Relaxed surfaces of PdAu6Cu4Ag (Pmmm)

Miller indices refer to the conventional cell with roughly a = 4.0 Å, b = 4.0 Å, c = 11.3 Å. A slab's termination, or an adsorbate's site, needn't be the most stable one. Unless it was free, the lattice is the bulk crystal's, which may come from another functional.

A (001) slab (1 Ag, 6 Au, 4 Cu and 1 Pd atoms), relaxed in r2SCAN with the first 4 atoms held:
12
Lattice="4.0261 0 0 0 4.0196 0 0 0 23.5739" pbc="T T F"
Cu 2.013 0 11.135
Cu 0 2.01 11.131
Pd 0 0 12.861
Au 2.013 2.01 12.861
Ag 2.013 0 7.17
Au 0 2.01 7.268
Au 0 0 9.37
Au 2.013 2.01 9.355
Cu 2.013 0 14.599
Cu 0 2.01 14.601
Au 0 0 16.319
Au 2.013 2.01 16.346

A (113) slab (5 Ag, 30 Au, 20 Cu and 5 Pd atoms), relaxed in r2SCAN:
60
Lattice="5.6892 0 0 -2.8585 14.1784 0 0 0 23.8219" pbc="T T F"
Au 0.01 2.922 7.202
Au 2.84 2.918 7.196
Cu 1.429 0.619 7.341
Au 1.421 5.47 7.285
Ag 4.268 5.482 7.25
Cu 4.276 0.628 7.353
Au 0.002 8.067 7.437
Au 2.841 12.561 7.414
Au 2.839 8.069 7.457
Pd -0.005 12.575 7.48
Cu -1.427 10.285 7.563
Cu 1.42 10.299 7.56
Au 2.852 1.15 9.512
Au 0.007 1.163 9.526
Ag 1.428 3.737 9.621
Au 4.267 3.74 9.627
Cu -1.421 13.066 9.579
Cu 1.413 13.062 9.575
Au -0.001 6.31 9.743
Au 2.851 6.289 9.732
Cu -1.423 8.581 9.69
Cu 1.424 8.577 9.701
Au -0.002 10.821 9.72
Pd 2.842 10.832 9.715
Au 2.84 13.527 11.766
Au -0.005 13.55 11.791
Au 1.429 1.953 11.911
Ag 4.274 1.953 11.911
Cu 1.427 6.812 11.923
Cu 4.268 6.81 11.926
Pd 0 9.042 11.911
Au 2.845 9.042 11.911
Cu -1.427 11.272 11.899
Cu 1.421 11.274 11.896
Au 0.005 4.534 12.03
Au 2.849 4.557 12.056
Au 0.002 7.263 14.102
Pd 2.847 7.252 14.107
Cu -1.424 9.507 14.121
Cu 1.423 9.503 14.132
Au 0.001 11.774 14.079
Au 2.838 11.795 14.09
Ag 1.43 0.169 14.201
Au 4.281 0.165 14.195
Cu 1.421 5.018 14.242
Cu 4.276 5.023 14.246
Au 2.851 2.743 14.296
Au 0.007 2.756 14.31
Pd 0.005 5.509 16.342
Cu -1.42 7.785 16.262
Cu 1.427 7.8 16.259
Au 2.848 5.523 16.407
Au -0.002 10.017 16.385
Au 2.85 10.015 16.365
Cu 1.43 3.287 16.481
Cu 4.272 3.278 16.469
Au -1.421 12.614 16.537
Au 0.018 0.987 16.626
Au 2.849 0.983 16.62
Ag 1.421 12.602 16.571

A (112) slab (5 Ag, 30 Au, 20 Cu and 5 Pd atoms), relaxed in r2SCAN with the first 20 atoms held:
60
Lattice="5.6892 0 0 -0.0093 12.6716 0 0 0 26.6149" pbc="T T F"
Cu 1.429 9.748 11.296
Cu 4.274 9.744 11.294
Pd 0.009 7.563 11.79
Au 2.854 7.563 11.79
Cu 1.434 5.382 12.285
Cu 4.278 5.378 12.284
Au 0.014 3.147 12.754
Au 2.858 3.162 12.762
Au 1.439 0.589 13.06
Ag 4.283 0.589 13.06
Au 0.009 10.687 13.359
Au 2.854 10.702 13.367
Cu 1.434 8.467 13.836
Cu 4.278 8.471 13.837
Au 0.014 6.286 14.331
Pd 2.858 6.286 14.331
Cu 1.439 4.101 14.825
Cu 4.283 4.105 14.827
Au 0.019 1.885 15.304
Au 2.863 1.87 15.296
Cu 4.197 7.748 7.482
Cu 1.503 7.765 7.48
Au 0.007 5.631 7.603
Au 2.843 5.573 7.61
Au 1.43 3.125 7.908
Ag 4.284 3.127 7.88
Au 2.85 0.664 8.242
Au 0.019 0.663 8.25
Cu 1.446 11.131 8.719
Cu 4.255 11.142 8.733
Au 0.005 8.993 9.183
Pd 2.851 9.001 9.259
Cu 1.429 6.709 9.731
Cu 4.275 6.707 9.724
Au 2.858 4.448 10.22
Au 0.008 4.479 10.221
Ag 1.432 1.896 10.516
Au 4.275 1.9 10.52
Au 0.006 11.987 10.825
Au 2.85 11.975 10.822
Ag 1.436 11.976 15.624
Au 4.283 11.97 15.619
Au 0.011 9.416 15.91
Au 2.862 9.394 15.9
Cu 1.44 7.178 16.399
Cu 4.28 7.175 16.413
Pd 0.018 4.952 16.819
Au 2.861 4.951 16.82
Cu 1.446 2.701 17.414
Cu 4.28 2.688 17.409
Au 0.028 0.481 17.916
Au 2.86 0.493 17.929
Au 1.442 10.675 18.214
Ag 4.284 10.672 18.244
Au 0.02 8.148 18.494
Au 2.857 8.171 18.513
Cu 1.457 5.98 18.809
Cu 4.266 5.994 18.81
Au 0.014 3.829 19.303
Pd 2.866 3.815 19.28
